Relaxed point defects in Ag2GeCdSe4 (I-4)

Each is one defect in a periodic cell, named by the atoms that it adds and removes. Nearby atoms may have rearranged, and its site needn't be the most stable one. Unless it was free, the lattice is the bulk crystal's, which may come from another functional.

One Se vacancy (Ag12Cd6Ge6Se23, charge +2), relaxed in r2SCAN:
47
Lattice="3.0308 -9.0923 -5.7665 3.0308 9.0923 -5.7665 9.0923 -3.0308 5.7665" pbc="T T T"
Ag 6.171 -3.12 -8.688
Ag 6.039 3.005 -8.655
Se 4.652 1.34 -7.151
Se 4.691 -4.632 -7.118
Se 7.542 -1.48 -7.082
Ge 5.638 -0.527 -6.219
Ge 6.001 -6.087 -5.767
Ge 12.091 -0.015 -5.763
Ag 9.126 -3.267 -5.746
Ag 3.022 8.947 -5.745
Se 4.563 -7.456 -4.471
Se 10.573 -1.366 -4.502
Se 4.693 4.587 -4.52
Se 7.441 -4.759 -4.398
Se 4.565 -1.454 -4.403
Se 13.529 -4.705 -4.318
Cd 5.997 -9.079 -3.015
Cd 11.975 -3.016 -3.008
Cd 6.096 -3.087 -2.888
Ag 3.002 0.085 -2.902
Ag 9.067 -6.047 -2.771
Ag 9.592 -0.224 -2.454
Cd 5.807 3.54 -2.427
Se 7.666 -7.787 -1.409
Se 4.422 -4.5 -1.37
Se 1.747 -1.614 -1.36
Se 7.704 -1.598 -1.377
Se 7.92 4.53 -1.373
Se 10.479 -4.407 -1.316
Se 4.418 1.639 -1.333
Se 10.58 1.785 -1.309
Se 10.532 -10.477 -1.249
Ag 6.544 -5.703 -0.434
Ag 12.006 -6.183 0.01
Ge 3.087 -3.053 -0.023
Ge 9.108 -2.973 -0.001
Ag 6.086 0.003 0.019
Ag 12.029 -0.041 -0.044
Ge 9.106 3.029 0.072
Se 4.434 -1.648 1.333
Se 10.412 -7.758 1.42
Se 7.715 -4.297 1.383
Se 10.469 -1.588 1.371
Se 7.637 1.693 1.362
Cd 9.154 -5.938 2.844
Ag 6.156 -2.811 2.851
Cd 9.04 0.057 2.909

One Se vacancy (Ag12Cd6Ge6Se23, charge -2), loosely relaxed in r2SCAN:
47
Lattice="3.0308 -9.0923 -5.7665 3.0308 9.0923 -5.7665 9.0923 -3.0308 5.7665" pbc="T T T"
Ag 6.068 -0.025 -11.375
Ag 6.185 -3.36 -8.883
Cd 8.965 -0.181 -8.689
Ag 5.874 2.978 -8.576
Se 7.278 -1.506 -7.251
Se 4.633 -4.654 -7.138
Se 4.497 1.408 -7.078
Ag 9.048 -2.999 -5.982
Ge 6.049 -6.083 -5.815
Ge 12.026 0.033 -5.729
Ge 6.231 0.209 -5.667
Ge 6.139 5.962 -5.706
Ag 3.166 3.188 -5.546
Se 7.427 -4.647 -4.471
Se 4.636 -1.355 -4.476
Se 4.646 -7.392 -4.357
Se 10.516 -1.276 -4.421
Se 13.514 -4.702 -4.271
Se 5.116 4.436 -4.228
Cd 6.898 2.157 -3.189
Ag 8.892 0.374 -3.031
Ag 9.005 -6.033 -2.901
Cd 6.016 -2.952 -2.949
Cd 12.011 -2.931 -2.907
Ag 3.134 -0.041 -2.772
Cd 12.092 3.035 -2.795
Ag 8.861 6.106 -2.699
Se 4.456 1.829 -1.517
Se 7.609 -7.749 -1.409
Se 4.451 -4.493 -1.393
Se 7.774 -1.573 -1.436
Se 10.402 -4.429 -1.342
Se 7.629 4.293 -1.331
Se 10.413 -10.489 -1.248
Se 1.675 -1.699 -1.241
Se 10.505 1.609 -1.209
Ag 6.031 0.117 -0.254
Ag 6.386 -5.812 -0.171
Ag 12.118 -6.029 -0.028
Ge 9.074 -2.974 0.025
Ge 9.094 3.081 0.058
Se 10.428 -7.657 1.336
Se 4.521 -1.6 1.259
Se 10.52 -1.661 1.41
Se 7.658 1.646 1.354
Se 7.682 -4.282 1.512
Cd 9.04 -0.029 2.894

One Se vacancy (Ag12Cd6Ge6Se23, charge +1, atomic moments summing to 0.7 μB), relaxed in r2SCAN:
47
Lattice="3.0308 -9.0923 -5.7665 3.0308 9.0923 -5.7665 9.0923 -3.0308 5.7665" pbc="T T T"
Cd 8.958 -0.072 -8.724
Ag 5.966 3.023 -8.662
Ag 6.151 -2.922 -8.598
Se 4.691 1.3 -7.155
Se 4.71 -4.652 -7.109
Se 7.629 -1.463 -6.936
Ge 5.293 -0.98 -6.541
Ag 9.149 -3.363 -5.822
Ge 6.095 6.024 -5.76
Ge 6.008 -6.099 -5.733
Ag 3.068 -3.011 -5.695
Ag 3.058 8.956 -5.717
Se 10.533 -1.333 -4.583
Se 4.594 4.657 -4.48
Se 4.572 -7.449 -4.418
Se 7.422 -4.739 -4.373
Se 13.478 -4.649 -4.331
Se 4.62 -1.378 -4.257
Cd 11.985 -2.836 -2.995
Cd 6 -3.114 -2.852
Ag 2.972 0.127 -2.864
Ag 9.11 -5.974 -2.773
Ag 9.621 -0.251 -2.459
Cd 5.742 3.585 -2.428
Se 7.711 -7.787 -1.501
Se 1.736 -1.63 -1.351
Se 7.718 -1.641 -1.395
Se 7.949 4.469 -1.441
Se 4.39 -4.572 -1.292
Se 10.527 -4.36 -1.319
Se 4.43 1.64 -1.303
Se 10.629 1.741 -1.275
Se 10.532 -10.488 -1.246
Ag 6.601 -5.731 -0.452
Ag 12.112 -0.152 -0.104
Ge 9.063 -9.076 -0.025
Ge 9.121 -2.978 0.007
Ag 6.146 -0.002 -0.016
Ge 9.133 3.016 0.059
Se 10.451 -7.698 1.33
Se 4.429 -1.618 1.296
Se 7.723 -4.305 1.391
Se 10.455 -1.568 1.38
Se 7.649 1.705 1.362
Cd 9.166 -5.971 2.842
Ag 6.138 -2.778 2.823
Cd 9.032 0.063 2.929

One Se vacancy (Ag12Cd6Ge6Se23, charge -1, atomic moments summing to 0.6 μB), loosely relaxed in r2SCAN:
47
Lattice="3.0308 -9.0923 -5.7665 3.0308 9.0923 -5.7665 9.0923 -3.0308 5.7665" pbc="T T T"
Ag 6.074 -0.014 -11.392
Ag 6.195 -3.256 -8.824
Cd 8.963 -0.162 -8.689
Ag 5.934 2.967 -8.643
Se 7.312 -1.442 -7.153
Se 4.675 -4.659 -7.137
Se 4.615 1.42 -7.052
Ag 9.121 -2.986 -5.946
Ge 6.111 -6.075 -5.843
Ge 12.037 0.015 -5.722
Ge 6.153 5.949 -5.715
Ge 6.228 0.197 -5.576
Ag 3.16 3.178 -5.615
Se 7.478 -4.652 -4.484
Se 4.697 -7.396 -4.415
Se 4.643 -1.356 -4.447
Se 10.546 -1.271 -4.361
Se 13.496 -4.702 -4.322
Se 5.056 4.458 -4.231
Cd 6.713 2.285 -3.273
Ag 8.771 0.395 -3.055
Cd 6.016 -3.003 -2.96
Cd 12.076 -2.929 -2.866
Ag 8.985 -6.034 -2.836
Ag 3.015 -0.102 -2.816
Cd 12.084 3.044 -2.84
Ag 8.836 6.078 -2.679
Se 4.435 1.725 -1.54
Se 7.607 -7.773 -1.385
Se 4.453 -4.526 -1.381
Se 7.728 -1.574 -1.435
Se 7.601 4.227 -1.38
Se 10.405 -10.511 -1.255
Se 10.414 -4.401 -1.335
Se 10.461 1.591 -1.29
Se 1.649 -1.742 -1.225
Ag 6.448 -5.789 -0.2
Ag 6.035 0.117 -0.155
Ag 12.129 -6.037 -0.014
Ge 9.091 -2.931 0.005
Ge 9.074 3.039 0.043
Se 10.436 -7.667 1.33
Se 4.505 -1.622 1.283
Se 10.527 -1.616 1.382
Se 7.654 1.652 1.394
Se 7.697 -4.231 1.493
Cd 9.045 -0.027 2.922

One Ag vacancy (Ag11Cd6Ge6Se24, charge -1), relaxed in r2SCAN:
47
Lattice="3.0308 -9.0923 -5.7665 3.0308 9.0923 -5.7665 9.0923 -3.0308 5.7665" pbc="T T T"
Ag 5.996 -2.954 -8.743
Se 4.724 -4.642 -7.154
Se 7.44 -1.394 -7.154
Se 4.681 1.402 -7.154
Ge 6.061 -6.063 -5.764
Ag 3.049 -3.074 -5.752
Ag 9.135 -3.011 -5.802
Ge 6.054 -0.003 -5.802
Ag 3.025 3.013 -5.758
Se 4.606 -7.508 -4.609
Se 13.562 -4.616 -4.58
Se 7.489 -4.659 -4.446
Se 4.649 -1.361 -4.416
Se 10.713 -1.358 -4.416
Se 7.457 1.368 -4.437
Se 4.665 4.671 -4.421
Cd 6.011 -9.04 -2.982
Ag 3.1 -6.125 -2.987
Cd 12.163 -3.079 -2.96
Ag 9.1 -6.045 -2.876
Cd 6.061 -3.035 -2.898
Ag 9.064 -0.007 -2.874
Cd 6.061 3.022 -2.893
Ag 2.966 -0.075 -2.805
Cd 12.168 3.073 -2.796
Se 7.679 -7.689 -1.373
Se 4.415 -4.472 -1.377
Se 4.411 1.63 -1.361
Se 7.731 4.394 -1.365
Se 10.495 -4.421 -1.338
Se 7.704 -1.647 -1.325
Se 10.454 1.613 -1.344
Se 10.548 -10.534 -1.166
Se 1.594 -1.586 -1.185
Ge 9.086 -9.085 -0.031
Ag 6.084 -6.045 0.011
Ge 3.029 -3.05 -0.035
Ge 9.1 -3.041 0.024
Ag 6.015 -0.027 0.031
Ge 9.091 3.009 0.038
Se 10.454 -7.698 1.375
Se 7.696 -4.4 1.395
Se 4.431 -1.711 1.384
Se 10.49 -1.658 1.387
Se 7.675 1.61 1.367
Ag 6.128 -2.951 2.991
Cd 9.045 -0.044 2.969

One Cd vacancy (Ag12Cd5Ge6Se24, charge -2), relaxed in r2SCAN:
47
Lattice="3.0308 -9.0923 -5.7665 3.0308 9.0923 -5.7665 9.0923 -3.0308 5.7665" pbc="T T T"
Ag 6.152 -3.171 -8.789
Cd 9.088 -0.049 -8.65
Ag 6.06 3.04 -8.597
Se 4.67 -4.652 -7.11
Se 7.435 -1.461 -7.117
Se 4.685 1.379 -7.076
Ag 9.236 -3.206 -5.935
Ge 6.094 -6.11 -5.819
Ag 3.032 -3.027 -5.764
Ge 12.102 -0.016 -5.776
Ag 3.031 9.066 -5.762
Ge 6.135 0.002 -5.718
Ge 6.023 6.047 -5.729
Ag 8.961 2.901 -5.584
Ag 3.18 3.161 -5.588
Se 10.685 -1.413 -4.45
Se 4.656 -7.443 -4.412
Se 7.439 -4.662 -4.436
Se 13.519 -4.713 -4.404
Se 4.641 -1.373 -4.419
Se 4.961 4.589 -4.254
Se 7.2 1.472 -4.243
Ag 9.051 0.139 -3.014
Ag 9.073 -6.075 -2.926
Cd 6.06 -3.006 -2.878
Cd 12.142 -3.02 -2.875
Cd 12.072 3.046 -2.879
Ag 8.915 5.996 -2.765
Ag 3.174 0.111 -2.75
Se 4.53 1.934 -1.526
Se 7.608 4.124 -1.548
Se 10.445 -10.5 -1.378
Se 10.441 -4.43 -1.358
Se 1.677 -1.621 -1.39
Se 7.737 -1.574 -1.367
Se 7.677 -7.677 -1.32
Se 4.436 -4.408 -1.323
Se 10.519 1.583 -1.297
Ag 5.919 0.157 -0.163
Ge 9.061 3.057 -0.066
Ge 9.066 -3.01 0
Se 4.476 -1.605 1.288
Se 7.7 1.629 1.319
Se 10.468 -7.725 1.357
Se 7.632 -4.375 1.357
Se 10.531 -1.681 1.357
Cd 9.122 0.002 2.859

One Cd vacancy (Ag12Cd5Ge6Se24, charge -1, atomic moments summing to 0.7 μB), relaxed in r2SCAN:
47
Lattice="3.0308 -9.0923 -5.7665 3.0308 9.0923 -5.7665 9.0923 -3.0308 5.7665" pbc="T T T"
Ag 6.148 -3.156 -8.766
Cd 9.075 -0.034 -8.64
Ag 6.067 3.042 -8.596
Se 4.693 -4.661 -7.11
Se 7.444 -1.463 -7.103
Se 4.689 1.39 -7.075
Ag 9.251 -3.217 -5.942
Ge 6.101 -6.109 -5.79
Ag 3.047 -3.034 -5.763
Ge 12.104 -0.01 -5.773
Ge 6.044 6.05 -5.753
Ge 6.129 0.004 -5.723
Ag 8.989 2.906 -5.61
Ag 3.099 3.125 -5.645
Se 10.684 -1.421 -4.46
Se 4.649 -7.439 -4.408
Se 7.451 -4.65 -4.435
Se 13.53 -4.702 -4.399
Se 4.638 -1.356 -4.416
Se 7.241 1.473 -4.257
Se 4.874 4.582 -4.337
Ag 9.08 0.122 -3.01
Ag 9.069 -6.08 -2.933
Cd 6.071 -2.988 -2.881
Cd 12.129 -3.021 -2.862
Ag 8.88 6.002 -2.759
Ag 3.155 0.133 -2.749
Se 4.539 1.903 -1.489
Se 7.612 4.103 -1.549
Se 10.433 -10.505 -1.379
Se 10.443 -4.448 -1.35
Se 1.677 -1.599 -1.381
Se 7.746 -1.566 -1.355
Se 7.684 -7.673 -1.325
Se 4.449 -4.41 -1.329
Se 10.507 1.602 -1.314
Ag 5.947 0.132 -0.134
Ge 9.06 -3.032 -0.002
Ge 9.063 3.064 -0.043
Ag 12.111 6.052 -0.002
Se 4.46 -1.608 1.299
Se 7.707 1.628 1.329
Se 10.477 -7.724 1.357
Se 7.622 -4.366 1.37
Se 10.528 -1.69 1.355
Cd 9.063 -6.032 2.878
Cd 9.115 -0.01 2.877

One Ge vacancy (Ag12Cd6Ge5Se24, charge -4), relaxed in r2SCAN:
47
Lattice="3.0308 -9.0923 -5.7665 3.0308 9.0923 -5.7665 9.0923 -3.0308 5.7665" pbc="T T T"
Ag 6.022 -0.003 -11.315
Cd 9.002 -0.231 -8.6
Ag 5.798 2.998 -8.553
Ag 6.328 -2.975 -8.522
Se 4.704 -4.651 -7.108
Se 7.369 -1.247 -6.986
Se 4.77 1.275 -7.002
Ag 8.912 -3.032 -6.056
Ge 6.053 -6.109 -5.764
Ge 12.082 0.01 -5.792
Ge 6.072 6.011 -5.77
Ag 3.106 -2.916 -5.555
Ag 9.111 2.907 -5.511
Se 4.78 -1.299 -4.552
Se 7.388 1.302 -4.553
Se 10.654 -1.377 -4.514
Se 7.42 -4.691 -4.415
Se 4.688 4.648 -4.418
Se 4.666 -7.4 -4.314
Se 13.494 -4.719 -4.226
Cd 5.812 -2.978 -2.989
Ag 3.101 -0.228 -2.979
Ag 9.032 0.169 -2.975
Cd 6.259 2.92 -2.987
Ag 9.083 -6.001 -2.868
Cd 12.138 3.027 -2.861
Ag 9.054 6.079 -2.873
Cd 12.165 -2.736 -2.81
Se 7.728 -1.669 -1.468
Se 4.364 1.638 -1.452
Se 7.713 -7.724 -1.429
Se 10.497 -4.378 -1.368
Se 10.504 -10.502 -1.324
Se 4.407 -4.501 -1.319
Se 1.611 -1.615 -1.267
Se 10.487 1.637 -1.295
Se 7.716 4.433 -1.29
Ag 12.242 -0.071 -0.253
Ag 6.119 0.052 -0.193
Ge 9.09 -3.004 -0.04
Ge 9.134 3.07 0.066
Se 4.488 -1.628 1.245
Se 10.487 -7.661 1.275
Se 7.695 -4.402 1.349
Se 10.506 -1.661 1.342
Se 7.687 1.644 1.355
Cd 9.147 0 2.888

One Ge vacancy (Ag12Cd6Ge5Se24, charge -3, atomic moments summing to 0.7 μB), relaxed in r2SCAN:
47
Lattice="3.0308 -9.0923 -5.7665 3.0308 9.0923 -5.7665 9.0923 -3.0308 5.7665" pbc="T T T"
Ag 6.042 -0.002 -11.355
Cd 9.012 -0.178 -8.608
Ag 5.904 3.008 -8.577
Ag 6.271 -3.001 -8.547
Se 4.681 -4.632 -7.082
Se 7.37 -1.283 -7.035
Se 4.754 1.351 -7.025
Ag 8.931 -3.005 -5.941
Ag 3.113 2.98 -5.866
Ge 6.067 -6.093 -5.788
Ge 12.088 -0.01 -5.786
Ge 6.075 6.024 -5.767
Ag 3.038 -2.904 -5.516
Ag 9.109 2.908 -5.513
Se 4.779 -1.292 -4.605
Se 7.366 1.309 -4.577
Se 10.674 -1.391 -4.464
Se 7.418 -4.673 -4.411
Se 4.703 4.647 -4.4
Se 4.685 -7.402 -4.345
Se 13.511 -4.733 -4.28
Cd 5.805 -2.954 -2.995
Ag 3.115 -0.251 -3.005
Ag 9.02 0.164 -3.015
Cd 6.262 2.907 -2.964
Ag 9.077 -6.01 -2.884
Cd 12.127 3.042 -2.86
Ag 9.058 6.085 -2.881
Cd 12.199 -2.848 -2.807
Se 7.736 -1.663 -1.486
Se 4.36 1.629 -1.462
Se 7.719 -7.716 -1.403
Se 10.492 -4.401 -1.359
Se 10.504 -10.506 -1.326
Se 4.433 -4.485 -1.303
Se 1.623 -1.615 -1.281
Se 10.478 1.623 -1.316
Se 7.707 4.448 -1.296
Ag 6.112 0.033 -0.194
Ge 9.087 -2.999 -0.044
Ge 9.114 3.057 0.039
Se 10.477 -7.697 1.321
Se 7.694 -4.393 1.342
Se 4.479 -1.62 1.26
Se 7.677 1.639 1.339
Se 10.504 -1.672 1.363
Cd 9.14 0.019 2.893

One interstitial Se atom (Ag12Cd6Ge6Se25, charge -2), loosely relaxed in r2SCAN:
49
Lattice="3.0308 -9.0923 -5.7665 3.0308 9.0923 -5.7665 9.0923 -3.0308 5.7665" pbc="T T T"
Ag 5.748 -2.8 -8.464
Se 7.383 -1.292 -7.152
Se 4.641 1.659 -6.96
Se 4.594 -4.633 -6.885
Ag 8.942 -3.126 -6.086
Ge 6.083 -6.067 -5.778
Ag 15.032 -2.883 -5.728
Ge 6.007 0.083 -5.739
Ag 9.011 3.002 -5.601
Se 10.777 -1.499 -4.815
Se 7.51 -4.685 -4.464
Se 4.778 -7.525 -4.409
Se 4.635 -1.361 -4.389
Se 7.583 1.161 -4.307
Se 13.39 -4.256 -4.22
Se 5.185 5 -3.88
Ag 9.077 -6.15 -2.96
Cd 6.211 -9.169 -2.868
Ag 3.13 -6.16 -2.917
Cd 6.044 -3.089 -2.946
Ag 9.318 -0.639 -2.926
Ag 2.885 -0.127 -2.799
Cd 6.466 2.987 -2.785
Cd 11.957 -2.676 -2.705
Cd 12.192 2.865 -2.734
Ag 9.145 6.082 -2.731
Se 9.889 1.796 -2.118
Se 4.346 1.743 -1.553
Se 10.642 -10.282 -1.532
Se 10.398 -4.448 -1.435
Se 7.705 -7.616 -1.312
Se 4.451 -4.46 -1.326
Se 7.627 -1.719 -1.307
Se 1.633 -1.723 -1.153
Se 7.884 4.445 -1.143
Ag 11.278 -0.178 -0.857
Ge 9.193 -9.048 -0.112
Ag 6.021 0.286 -0.118
Ge 8.986 -3.185 0.016
Ag 11.998 -5.909 0.071
Ge 3.24 -2.996 0.157
Ge 9.436 2.932 0.153
Se 11.398 1.714 0.928
Se 10.509 -1.837 1.202
Se 4.741 -1.504 1.3
Se 7.708 1.662 1.3
Se 10.551 -7.751 1.372
Se 7.696 -4.507 1.463
Cd 9.471 0.189 2.594

One interstitial Se atom (Ag12Cd6Ge6Se25, charge -1, atomic moments summing to 0.7 μB), loosely relaxed in r2SCAN:
49
Lattice="3.0308 -9.0923 -5.7665 3.0308 9.0923 -5.7665 9.0923 -3.0308 5.7665" pbc="T T T"
Ag 6.019 0.018 -11.403
Ag 6.052 -2.863 -8.817
Ag 6.062 2.979 -8.595
Se 7.365 -1.287 -7.195
Se 4.778 -4.623 -7.149
Se 4.601 1.734 -6.805
Ag 8.894 -3.01 -5.922
Ge 6.096 -6.059 -5.8
Ge 5.984 0.066 -5.765
Ag 9.028 3.015 -5.6
Se 10.884 -1.582 -4.727
Se 4.618 -1.401 -4.453
Se 4.709 -7.418 -4.404
Se 7.495 -4.697 -4.429
Se 7.565 1.148 -4.342
Se 13.388 -4.298 -4.111
Se 5.116 4.826 -4.066
Ag 9.221 -0.711 -3.051
Cd 6.156 -9.07 -2.884
Ag 9.125 -6.091 -2.906
Cd 6.02 -3.074 -2.941
Ag 3.012 -0.037 -2.876
Ag 9.092 6.08 -2.777
Cd 6.462 2.928 -2.714
Cd 12.145 2.855 -2.662
Cd 12.028 -2.683 -2.542
Se 9.776 1.746 -2.179
Se 10.594 -10.404 -1.4
Se 4.433 1.672 -1.439
Se 7.723 -7.623 -1.298
Se 4.447 -4.429 -1.298
Se 10.433 -4.441 -1.327
Se 7.635 -1.733 -1.301
Se 1.689 -1.622 -1.255
Se 7.824 4.505 -1.121
Ag 11.007 -0.229 -0.851
Ag 12.142 -6.106 -0.053
Ge 9.18 -9.041 -0.05
Ag 6.169 0.187 -0.049
Ge 8.993 -3.165 0.075
Ge 3.191 -2.942 0.097
Ge 9.39 3.031 0.115
Se 11.568 1.962 0.437
Se 10.466 -1.745 1.276
Se 4.648 -1.505 1.336
Se 10.543 -7.702 1.383
Se 7.786 1.709 1.351
Se 7.691 -4.497 1.502
Cd 9.22 0.054 2.795

One interstitial Ag atom (Ag13Cd6Ge6Se24, charge +1), loosely relaxed in r2SCAN:
49
Lattice="3.0308 -9.0923 -5.7665 3.0308 9.0923 -5.7665 9.0923 -3.0308 5.7665" pbc="T T T"
Ag 6.021 -2.987 -8.784
Se 7.482 -1.42 -7.22
Se 4.862 1.39 -7.207
Se 4.709 -4.558 -7.135
Ge 6.04 -6.003 -5.78
Ag 9.015 -2.958 -5.751
Ge 6.151 -0.064 -5.825
Ge 12.091 0.025 -5.756
Ag 9.082 3.029 -5.756
Ag 3.259 1.794 -5.326
Se 13.49 -4.598 -4.481
Se 4.687 -1.384 -4.477
Se 4.636 -7.379 -4.443
Se 7.461 -4.657 -4.422
Se 10.741 -1.409 -4.425
Se 7.519 1.323 -4.448
Se 4.935 4.786 -4.26
Ag 3.091 0.008 -2.978
Cd 6.084 -9.019 -2.937
Ag 3.09 -5.886 -2.945
Cd 6.077 -3.01 -2.897
Ag 9.035 -0.195 -2.938
Ag 9.045 -5.957 -2.786
Cd 12.129 -2.998 -2.838
Cd 6.17 2.87 -2.808
Se 10.195 1.77 -1.52
Se 1.697 -1.588 -1.354
Se 4.351 1.65 -1.367
Se 7.601 4.576 -1.384
Se 10.468 -10.419 -1.336
Se 7.695 -7.665 -1.339
Se 4.457 -4.39 -1.334
Se 10.48 -4.375 -1.274
Se 7.656 -1.61 -1.294
Ag 12.102 -6.093 0.036
Ge 9.006 -3.043 0.034
Ge 3.142 -2.927 -0.014
Ag 6.074 0.119 -0.009
Ge 8.963 3.191 -0.042
Ag 11.964 1.505 0.176
Se 4.515 -1.548 1.339
Se 7.599 1.813 1.336
Se 10.433 -7.672 1.375
Se 7.611 -4.423 1.363
Se 10.198 -1.697 1.614
Cd 9.089 -5.991 2.903
Ag 6.082 -2.964 2.906
Cd 8.948 0.262 2.963
Ag 9.115 -2.98 5.719

One interstitial Cd atom (Ag12Cd7Ge6Se24, charge +2), relaxed in r2SCAN:
49
Lattice="3.0308 -9.0923 -5.7665 3.0308 9.0923 -5.7665 9.0923 -3.0308 5.7665" pbc="T T T"
Ag 5.887 -2.896 -8.714
Se 4.722 -4.672 -7.156
Se 7.473 -1.469 -7.2
Se 4.818 1.321 -7.218
Ag 3.047 -3.076 -5.758
Ge 6.133 -0.088 -5.829
Ge 6.124 -6.072 -5.746
Ag 9.021 -2.956 -5.672
Ge 12.02 -0.009 -5.722
Ag 3.658 2.251 -5.135
Se 13.461 -4.534 -4.529
Se 4.689 -1.418 -4.468
Se 7.473 1.363 -4.478
Se 4.647 -7.393 -4.444
Se 7.493 -4.7 -4.371
Se 4.623 4.716 -4.415
Se 10.623 -1.328 -4.331
Ag 3.195 0.1 -2.98
Cd 6.053 -9.068 -2.928
Ag 3.05 -5.974 -2.917
Cd 6.05 -3.054 -2.875
Cd 12.059 -2.975 -2.864
Cd 6.048 2.96 -2.931
Ag 9.137 -6.074 -2.838
Ag 8.999 0.045 -2.812
Se 1.714 -1.575 -1.462
Se 7.699 -7.696 -1.37
Se 10.331 1.839 -1.416
Se 7.514 4.608 -1.444
Se 4.417 -4.453 -1.327
Se 10.5 -4.422 -1.302
Se 7.681 -1.624 -1.329
Se 4.482 1.606 -1.292
Se 10.288 -10.637 -1.246
Ge 3.026 -2.997 -0.093
Ag 0.125 0.016 -0.067
Ge 8.92 3.29 -0.126
Ag 6.104 -6.065 -0.008
Ge 9.058 -3.037 -0.036
Ag 6.188 0.056 0.084
Cd 10.835 1.18 1.108
Se 10.474 -7.737 1.317
Se 7.691 -4.394 1.346
Se 4.391 -1.608 1.265
Se 7.817 1.735 1.372
Se 10.366 -1.605 1.502
Ag 5.979 -3.017 2.745
Cd 9.169 -6.025 2.824
Cd 8.886 -0.065 3.24

One interstitial Cd atom (Ag12Cd7Ge6Se24, charge +1, atomic moments summing to 0.7 μB), relaxed in r2SCAN:
49
Lattice="3.0308 -9.0923 -5.7665 3.0308 9.0923 -5.7665 9.0923 -3.0308 5.7665" pbc="T T T"
Ag 6.01 -3.08 -8.753
Se 7.478 -1.499 -7.227
Se 4.806 1.32 -7.221
Se 4.684 -4.584 -7.037
Ge 6.136 -0.108 -5.865
Ag 9.012 3.02 -5.755
Ge 6.056 -6.04 -5.718
Ag 9.028 -2.992 -5.708
Ge 12.058 0.001 -5.732
Ag 3.817 1.93 -4.917
Se 13.488 -4.61 -4.476
Se 4.645 -1.366 -4.476
Se 7.439 1.329 -4.461
Se 4.704 4.672 -4.522
Se 4.63 -7.399 -4.393
Se 7.473 -4.683 -4.376
Se 10.685 -1.387 -4.38
Cd 6.076 -9.068 -2.919
Ag 3.046 -5.956 -2.879
Cd 6.056 -2.995 -2.929
Cd 12.073 -3.034 -2.854
Ag 9.067 -0.005 -2.9
Ag 3.096 0.079 -2.911
Cd 6.024 2.976 -2.889
Ag 9.036 -6.084 -2.805
Se 10.281 1.847 -1.464
Se 4.456 -4.389 -1.384
Se 1.674 -1.551 -1.408
Se 7.694 -1.607 -1.383
Se 7.562 4.597 -1.446
Se 10.422 -10.493 -1.293
Se 7.656 -7.69 -1.304
Se 10.452 -4.433 -1.32
Se 4.416 1.638 -1.279
Ge 3.109 -2.931 -0.071
Ge 8.927 3.261 -0.081
Ge 8.992 -3.066 -0.017
Ag 0.053 0.03 -0.003
Ag 6.199 0.063 -0.002
Ag 12.037 -6.069 0.069
Cd 11.122 1.026 0.882
Se 7.582 -4.433 1.345
Se 4.488 -1.526 1.289
Se 7.676 1.791 1.339
Se 10.437 -7.723 1.389
Se 10.309 -1.604 1.451
Cd 9.126 -5.963 2.838
Ag 6.045 -2.928 2.83
Cd 8.945 0.151 3.079

One interstitial Ge atom (Ag12Cd6Ge7Se24, charge +2), loosely relaxed in r2SCAN:
49
Lattice="3.0308 -9.0923 -5.7665 3.0308 9.0923 -5.7665 9.0923 -3.0308 5.7665" pbc="T T T"
Ag 6.048 -2.949 -8.671
Se 4.853 1.316 -7.191
Se 4.682 -4.602 -7.067
Se 7.525 -1.467 -7.146
Ge 6.155 -0.093 -5.786
Ag 9.112 3.001 -5.773
Ge 6.049 -6.049 -5.733
Ag 2.998 -3.042 -5.689
Ag 9.078 -3.034 -5.671
Ge 12.066 -0.019 -5.749
Ag 3.492 2.212 -5.221
Se 13.466 -4.596 -4.471
Se 4.665 4.65 -4.479
Se 4.615 -7.423 -4.436
Se 7.454 -4.691 -4.383
Se 4.675 -1.385 -4.438
Se 10.696 -1.379 -4.362
Se 7.509 1.342 -4.426
Ag 3.106 0.103 -3.002
Cd 6.047 -9.06 -2.934
Ag 3.052 -5.972 -2.927
Cd 6.048 -3.037 -2.884
Ag 9.056 -6.05 -2.822
Cd 12.086 -2.999 -2.812
Ag 9.144 0.028 -2.806
Cd 6.075 2.893 -2.85
Se 7.595 4.57 -1.46
Se 7.69 -7.716 -1.358
Se 1.676 -1.562 -1.449
Se 7.703 -1.614 -1.374
Se 10.418 -10.518 -1.324
Se 4.421 -4.451 -1.345
Se 10.471 -4.442 -1.308
Se 4.384 1.617 -1.307
Se 10.438 1.808 -1.315
Ge 3.036 -2.981 -0.138
Ge 8.922 3.227 -0.068
Ge 9.022 -3.062 -0.046
Ag 0.033 0.004 -0.046
Ag 6.09 -0.004 -0.013
Ge 11.096 1.295 1.122
Se 10.451 -7.731 1.35
Se 7.617 -4.39 1.333
Se 4.37 -1.63 1.275
Se 7.631 1.753 1.298
Se 10.299 -1.65 1.46
Cd 9.141 -5.977 2.782
Ag 6.018 -2.921 2.806
Cd 8.913 0.146 3.043
